Relaxed structures from a DFT study of Zn on In's site next to interstitial H in In2O3 (Ia-3); on the In site with 6 O at a mean 2.19 Å

They can include metastable forms, forms that only their symmetry keeps from distorting, and reference structures, such as a clean host or a free molecule. Many lattices were held, and may come from another functional. Learned potentials proposed many of the starting structures, and made any amorphous part.

A supercell with the defect (1 H, 63 In, 96 O and 1 Zn atoms, charge +1, net moment 1 μB), relaxed in HSE06:
161
Lattice="0 -10.157 -10.157 0 -10.157 10.157 -10.157 0 10.157" pbc="T T T"
In -2.186 -10.165 -7.601
In 0.001 -7.621 -7.272
O -0.96 -11.575 -6.427
O -1.418 -8.811 -6.052
In -2.543 -12.336 -5.089
In -0.004 -5.084 -5.077
O -1.408 -13.861 -4.138
O -3.654 -8.81 -4.109
O -4.105 -11.575 -3.734
O -1.342 -11.117 -3.661
O -0.974 -6.502 -3.733
In -2.235 -15.151 -2.621
In -2.882 -10.149 -2.541
In -2.198 -5.085 -2.537
Zn -0.009 -17.772 -2.423
In -5.083 -12.69 -2.199
O -3.735 -14.246 -1.429
O -0.967 -13.824 -1.364
O -6.429 -11.131 -1.411
O -1.346 -9.184 -1.413
O -4.116 -8.729 -1.339
O -0.973 -3.667 -1.338
O -3.653 -11.496 -0.972
O -1.421 -6.422 -0.966
O -1.636 -16.459 -0.86
H -7.772 -9.43 -0.179
In -2.534 -13.034 0
In -7.62 -12.371 0.002
In -5.051 -10.166 0.011
In 0 -10.151 0.006
In -2.54 -7.957 0.004
In 0.001 -5.088 0.009
In -2.542 -2.894 -0.004
O -3.603 -16.578 0.934
O -1.421 -11.497 0.977
O -6.528 -8.814 0.952
O -3.669 -6.417 0.966
O -1.434 -1.35 0.968
O -0.959 -18.914 1.339
O -4.1 -13.821 1.339
O -6.048 -11.576 1.345
O -4.107 -3.654 1.342
O -1.329 -14.265 1.401
O -8.814 -11.121 1.395
O -3.739 -9.18 1.428
O -0.974 -8.732 1.357
O -6.421 -6.03 1.436
O -1.342 -4.111 1.429
In -0.002 -12.684 2.202
In -5.077 -7.617 2.198
In -2.87 -15.229 2.537
In -2.884 -5.077 2.546
In -7.274 -10.173 2.559
In -2.193 -10.15 2.551
In -5.074 -12.701 2.884
In -5.079 -2.538 2.883
O -4.102 -16.654 3.716
O -1.341 -16.207 3.654
O -6.418 -14.271 3.656
O -9.179 -13.82 3.745
O -0.974 -11.571 3.748
O -3.736 -11.124 3.656
O -8.813 -9.189 3.656
O -6.049 -8.739 3.728
O -4.107 -6.499 3.733
O -1.343 -6.047 3.681
O -6.425 -4.106 3.655
O -3.732 -0.969 3.655
O -3.654 -13.893 4.105
O -6.496 -11.506 4.112
O -1.419 -8.804 4.13
O -8.738 -6.427 4.103
O -3.662 -3.732 4.109
In -5.07 -20.311 5.07
In -2.539 -17.429 5.077
In -10.151 -15.242 5.094
In -5.077 -15.239 5.077
In -7.612 -13.046 5.083
In -2.543 -12.349 5.082
In -10.151 -10.151 5.083
In -5.074 -10.158 5.083
In -0.008 -10.144 5.098
In -7.616 -7.964 5.08
In -2.542 -7.263 5.093
In -5.092 -5.079 5.068
In -7.616 -2.896 5.07
O -1.428 -13.893 6.049
O -8.729 -11.501 6.05
O -6.505 -6.424 6.048
O -6.5 -16.588 6.055
O -3.654 -8.804 6.057
O -6.057 -13.826 6.421
O -4.098 -11.57 6.423
O -9.182 -8.735 6.424
O -6.055 -3.655 6.422
O -6.407 -19.359 6.493
O -3.74 -16.208 6.498
O -8.822 -14.271 6.521
O -1.337 -11.121 6.523
O -6.417 -9.187 6.502
O -1.008 -6.464 6.492
O -3.757 -6.034 6.489
O -8.815 -4.12 6.495
In -5.081 -17.776 7.275
In -10.15 -12.675 7.269
In -0.009 -12.72 7.267
In -5.077 -7.619 7.273
In -7.311 -15.262 7.611
In -7.959 -10.154 7.62
In -2.846 -10.128 7.617
In -7.273 -5.084 7.616
In -5.078 -12.696 7.946
In -10.155 -7.618 7.965
O -8.933 -16.349 8.708
O -3.744 -14.26 8.729
O -6.414 -11.136 8.73
O -1.234 -9.033 8.706
O -8.808 -6.051 8.744
O -6.082 -16.64 8.812
O -9.186 -11.573 8.819
O -4.083 -8.753 8.815
O -6.038 -6.506 8.814
O -9.199 -1.422 8.791
O -6.528 -13.908 9.175
O -3.629 -11.486 9.178
O -8.734 -8.814 9.19
O -6.498 -3.741 9.185
O -8.446 -19.185 9.39
In -10.116 -15.193 10.138
In -0.06 -10.196 10.124
In -5.07 -5.08 10.149
In -7.623 -17.309 10.176
In -5.077 -15.218 10.154
In -7.613 -12.344 10.154
In -5.08 -10.176 10.154
In -2.549 -8.051 10.183
In -7.612 -7.276 10.159
O -8.721 -13.887 11.125
O -6.49 -8.819 11.124
O -8.734 -3.741 11.135
O -9.205 -16.633 11.497
O -6.05 -11.582 11.499
O -9.173 -6.503 11.514
O -8.813 -11.124 11.584
O -3.741 -9.202 11.596
O -6.4 -6.053 11.578
In -5.081 -7.623 12.355
In -10.15 -2.548 12.357
In -7.972 -15.225 12.715
In -7.274 -10.156 12.703
In -7.955 -5.087 12.705
In -10.156 -7.617 13.052
O -8.815 -9.187 13.839
O -9.196 -13.816 13.889
O -6.052 -8.734 13.892
O -6.497 -11.502 14.265
O -8.739 -6.427 14.287
In -7.621 -7.97 15.254
O -8.751 -11.528 16.175
O -9.159 -8.761 16.651
In -7.941 -10.232 17.693
